Relaxed structures: Fm-3m Au(111) on Fm-3m InTe(111)

9 cells of Au(111) on 4 of InTe(111), with [1-10] along [10-1]; the film is strained by +0.5% and +0.5% in the plane and −0.7% along its normal. The learned potential PET-MAD placed the film on the substrate, for up to three pairs of terminations. DFT then relaxed up to 6 Å on each side of the interface, with the rest of the substrate held and the rest of the film rigid, and the same atoms of each slab alone.

The interface (Au45In16Te16), relaxed in r2SCAN+rVV10:
77
Lattice="8.7645 0 0 -4.3823 7.5903 0 0 0 38.4" pbc="T T F"
Te 2.189 1.25 7.146
Te 6.571 1.25 7.146
Te -0.002 5.045 7.146
Te 4.38 5.045 7.146
In 2.191 3.779 8.528
In 6.573 3.779 8.528
In 0 7.574 8.528
In 4.382 7.574 8.528
Te -0.002 2.534 10.623
Te 4.381 2.534 10.623
Te -2.193 6.329 10.623
Te 2.189 6.329 10.623
In 2.191 1.265 12.289
In 6.573 1.265 12.289
In 0 5.06 12.289
In 4.382 5.06 12.289
Te 0 0 14.078
Te 4.382 0 14.078
Te -2.191 3.795 14.078
Te 2.191 3.795 14.078
In -0.058 2.559 15.862
In 4.427 2.554 15.874
In -2.195 6.265 15.869
In 2.184 6.318 15.921
Te 2.19 1.252 17.587
Te 6.604 1.261 17.789
Te 0 5.019 17.79
Te 4.411 5.038 17.805
In 4.263 0.057 19.44
In 2.251 3.57 19.44
In 0.211 0.044 19.462
In 6.598 3.75 19.515
Au 0.74 2.014 21.622
Au 3.674 2.018 21.623
Au -2.175 7.063 21.625
Au 6.583 2.012 21.751
Au -0.719 4.542 21.766
Au 5.095 4.557 21.772
Au 2.185 4.571 21.883
Au 0.775 7.05 21.864
Au 3.623 7.061 21.867
Au 2.144 1.194 24.087
Au 5.055 1.215 24.138
Au -0.802 6.255 24.138
Au 7.997 1.218 24.151
Au 0.666 3.697 24.155
Au 3.62 3.697 24.158
Au 6.522 3.724 24.168
Au 2.15 6.252 24.203
Au 5.093 6.255 24.155
Au 0.628 0.38 26.479
Au 3.549 0.38 26.479
Au 6.471 0.38 26.479
Au -0.833 2.91 26.479
Au 2.088 2.91 26.479
Au 5.01 2.91 26.479
Au -2.294 5.44 26.479
Au 0.628 5.44 26.479
Au 3.549 5.44 26.479
Au 0.628 2.062 28.832
Au 3.549 2.062 28.832
Au 6.471 2.062 28.832
Au -0.833 4.593 28.832
Au 2.089 4.593 28.832
Au 5.01 4.593 28.832
Au -2.294 7.123 28.832
Au 0.628 7.123 28.832
Au 3.549 7.123 28.832
Au 2.09 1.22 31.239
Au 5.011 1.22 31.239
Au 7.933 1.22 31.239
Au 0.629 3.751 31.239
Au 3.551 3.751 31.239
Au 6.472 3.751 31.239
Au -0.832 6.281 31.239
Au 2.09 6.281 31.239
Au 5.011 6.281 31.239

The strained slab of Fm-3m Au(111) alone (Au45), relaxed in r2SCAN+rVV10:
45
Lattice="8.7645 0 0 -4.3823 7.5903 0 0 0 23.04" pbc="T T F"
Au 0.709 2.01 6.832
Au 3.63 2.01 6.831
Au 6.552 2.01 6.832
Au -0.752 4.54 6.832
Au 2.17 4.54 6.832
Au 5.091 4.54 6.832
Au -2.213 7.071 6.832
Au 0.709 7.07 6.832
Au 3.63 7.07 6.832
Au 2.172 1.163 9.194
Au 5.094 1.163 9.194
Au 8.015 1.163 9.194
Au 0.711 3.693 9.194
Au 3.633 3.693 9.194
Au 6.554 3.693 9.194
Au -0.749 6.223 9.194
Au 2.172 6.223 9.194
Au 5.094 6.223 9.194
Au 0.695 0.326 11.525
Au 3.617 0.326 11.525
Au 6.538 0.326 11.525
Au -0.765 2.857 11.525
Au 2.156 2.857 11.525
Au 5.078 2.857 11.525
Au -2.226 5.387 11.525
Au 0.695 5.387 11.525
Au 3.617 5.387 11.525
Au 0.695 2.009 13.878
Au 3.617 2.009 13.878
Au 6.538 2.009 13.878
Au -0.765 4.539 13.878
Au 2.156 4.539 13.878
Au 5.078 4.539 13.878
Au -2.226 7.069 13.878
Au 0.695 7.069 13.878
Au 3.617 7.069 13.878
Au 2.157 1.167 16.286
Au 5.079 1.167 16.286
Au 8.001 1.167 16.286
Au 0.697 3.697 16.286
Au 3.618 3.697 16.286
Au 6.54 3.697 16.286
Au -0.764 6.228 16.286
Au 2.158 6.228 16.286
Au 5.079 6.228 16.286

The interface (Au45In16Te16), relaxed in r2SCAN+rVV10:
77
Lattice="8.7645 0 0 -4.3823 7.5903 0 0 0 38.4" pbc="T T F"
In 0.006 2.531 6.923
In 4.389 2.531 6.923
In -2.185 6.326 6.923
In 2.197 6.326 6.923
Te 2.192 1.264 8.868
Te 6.574 1.264 8.868
Te 0.001 5.059 8.868
Te 4.383 5.059 8.868
In -2.189 3.793 10.669
In 2.193 3.793 10.669
In -4.38 7.588 10.669
In 0.002 7.588 10.669
Te 0 2.53 12.495
Te 4.382 2.53 12.495
Te -2.191 6.325 12.495
Te 2.191 6.325 12.495
In 2.191 1.265 14.284
In 6.573 1.265 14.284
In 0 5.06 14.284
In 4.382 5.06 14.284
Te 4.351 0.005 16.043
Te 2.176 3.8 16.017
Te 6.55 3.814 16.044
Te 4.38 7.587 16.037
In 0.034 2.519 17.914
In 4.347 2.539 17.933
In 2.209 6.283 17.923
In -2.162 6.303 18.003
Te 6.561 1.26 19.362
Te 2.18 1.25 19.552
Te 0.021 5.032 19.55
Te 4.387 5.058 19.553
Au 3.619 1.243 22.003
Au 0.652 1.262 21.988
Au 6.52 1.254 22.038
Au -0.792 3.78 22.005
Au 5.073 3.766 22
Au 0.674 6.32 22.007
Au 3.573 6.328 21.99
Au 2.142 3.777 22.071
Au -2.257 6.317 22.064
Au -0.754 2.087 24.352
Au 2.157 2.075 24.382
Au 5.063 2.091 24.351
Au -2.226 4.603 24.377
Au 0.705 4.606 24.392
Au 3.623 4.614 24.381
Au -0.759 7.146 24.378
Au 2.157 7.131 24.352
Au -3.701 7.15 24.369
Au 2.189 0.376 26.699
Au 5.111 0.376 26.699
Au 8.033 0.376 26.699
Au 0.729 2.906 26.699
Au 3.65 2.906 26.699
Au 6.572 2.906 26.699
Au -0.732 5.436 26.699
Au 2.189 5.436 26.699
Au 5.111 5.436 26.699
Au 0.732 1.217 29.052
Au 3.654 1.217 29.052
Au 6.575 1.217 29.052
Au -0.729 3.747 29.052
Au 2.193 3.747 29.052
Au 5.114 3.747 29.052
Au -2.189 6.277 29.052
Au 0.732 6.277 29.052
Au 3.654 6.277 29.052
Au -0.729 2.062 31.459
Au 2.192 2.062 31.459
Au 5.114 2.062 31.459
Au -2.19 4.593 31.459
Au 0.732 4.593 31.459
Au 3.653 4.593 31.459
Au -3.651 7.123 31.459
Au -0.729 7.123 31.459
Au 2.192 7.123 31.459
